Relaxed surfaces of Sr3Cd7Pt4 (Immm)

Miller indices refer to the conventional cell with roughly a = 4.6 Å, b = 10.4 Å, c = 13.7 Å. A slab's termination, or an adsorbate's site, needn't be the most stable one. Unless it was free, the lattice is the bulk crystal's, which may come from another functional.

A (011) slab (28 Cd, 16 Pt and 12 Sr atoms), relaxed in r2SCAN:
56
Lattice="8.9274 0 0 2.2318 8.6628 0 0 0 32.3184" pbc="T T F"
Cd 6.695 5.094 8.023
Cd 2.235 2.235 8.445
Cd 6.695 2.176 8.394
Sr 4.499 7.58 9.302
Sr 8.898 7.559 9.31
Cd 4.41 3.903 9.479
Cd 8.978 3.879 9.485
Pt 4.464 1.141 9.644
Pt 8.932 1.106 9.604
Cd 2.232 5.376 10.919
Cd 6.697 5.407 11.056
Pt 2.232 8.062 11.564
Pt 6.699 8.102 11.613
Sr 2.224 1.833 11.962
Sr 6.705 1.837 11.959
Pt 4.452 4.27 12.228
Pt 8.942 4.269 12.226
Cd 4.46 7.001 12.826
Cd 8.935 7.002 12.838
Pt 4.472 2.632 14.258
Pt 8.919 2.641 14.264
Sr 2.234 4.937 14.396
Sr 6.695 4.928 14.414
Cd 2.248 8.516 14.353
Cd 6.678 8.511 14.389
Cd 2.228 1.644 15.575
Cd 6.699 1.641 15.584
Cd 8.933 7.152 16.139
Cd 4.458 7.112 16.18
Cd 4.46 3.96 16.735
Cd 8.931 3.957 16.743
Sr 4.464 0.673 17.904
Sr 8.926 0.665 17.922
Cd 6.713 5.753 17.929
Cd 2.216 5.748 17.965
Pt 2.24 2.96 18.054
Pt 6.687 2.969 18.06
Cd 4.456 7.262 19.48
Cd 8.931 7.263 19.492
Pt 2.217 1.332 20.092
Pt 6.708 1.332 20.091
Sr 4.454 3.764 20.359
Sr 8.935 3.768 20.357
Pt 6.692 6.162 20.706
Pt 2.231 6.202 20.754
Cd 4.463 0.194 21.262
Cd 8.927 0.225 21.4
Pt 2.228 4.496 22.715
Pt 6.695 4.461 22.674
Cd 2.182 1.722 22.833
Cd 6.749 1.698 22.839
Sr 4.493 6.705 23.008
Sr 8.892 6.684 23.017
Cd 4.465 3.425 23.924
Cd 8.924 3.366 23.874
Cd 4.464 0.507 24.295

A (011) slab (14 Cd, 8 Pt and 6 Sr atoms), relaxed in r2SCAN with the first 12 atoms held:
28
Lattice="4.4637 0 0 2.2318 8.6628 0 0 0 31.736" pbc="T T F"
Pt 4.464 4.297 12.205
Cd 4.464 7.012 12.913
Pt 4.464 2.66 14.243
Sr 2.232 4.939 14.398
Cd 2.232 8.537 14.41
Cd 2.232 1.665 15.577
Cd 4.464 7.132 16.159
Cd 4.464 3.936 16.742
Sr 4.464 0.662 17.921
Cd 2.232 5.727 17.908
Pt 2.232 2.941 18.075
Cd 4.464 7.252 19.405
Cd 2.232 5.076 7.941
Cd 2.232 2.127 8.378
Sr 4.464 7.533 9.322
Cd 4.464 3.841 9.48
Pt 4.464 1.088 9.638
Cd 2.232 5.416 11.023
Pt 2.232 8.093 11.642
Sr 2.232 1.838 11.962
Pt 2.232 1.288 20.086
Sr 4.464 3.752 20.343
Pt 2.232 6.193 20.698
Cd 4.464 0.21 21.412
Pt 2.232 4.465 22.66
Cd 2.232 1.703 22.802
Sr 4.464 6.678 22.928
Cd 4.464 3.344 23.84

A (010) slab (14 Cd, 8 Pt and 6 Sr atoms), relaxed in r2SCAN:
28
Lattice="4.4637 0 0 0 13.5069 0 0 0 27.1893" pbc="T T F"
Cd 0 6.753 7.764
Cd 2.232 4.74 7.883
Cd 2.232 8.767 7.883
Pt 0 4.636 9.46
Pt 0 8.871 9.46
Sr 2.232 2.683 10.645
Sr 2.232 10.824 10.645
Sr 2.232 6.753 10.828
Cd 0 0 11.44
Pt 0 4.603 12.044
Pt 0 8.903 12.044
Cd 2.232 0 13.365
Cd 0 2.25 13.487
Cd 0 11.257 13.487
Cd 2.232 4.504 13.702
Cd 2.232 9.003 13.702
Cd 0 6.753 13.824
Pt 2.232 2.15 15.145
Pt 2.232 11.357 15.145
Cd 2.232 6.753 15.749
Sr 0 0 16.361
Sr 0 4.07 16.544
Sr 0 9.436 16.544
Pt 2.232 2.117 17.729
Pt 2.232 11.39 17.729
Cd 0 2.013 19.307
Cd 0 11.494 19.307
Cd 2.232 0 19.425
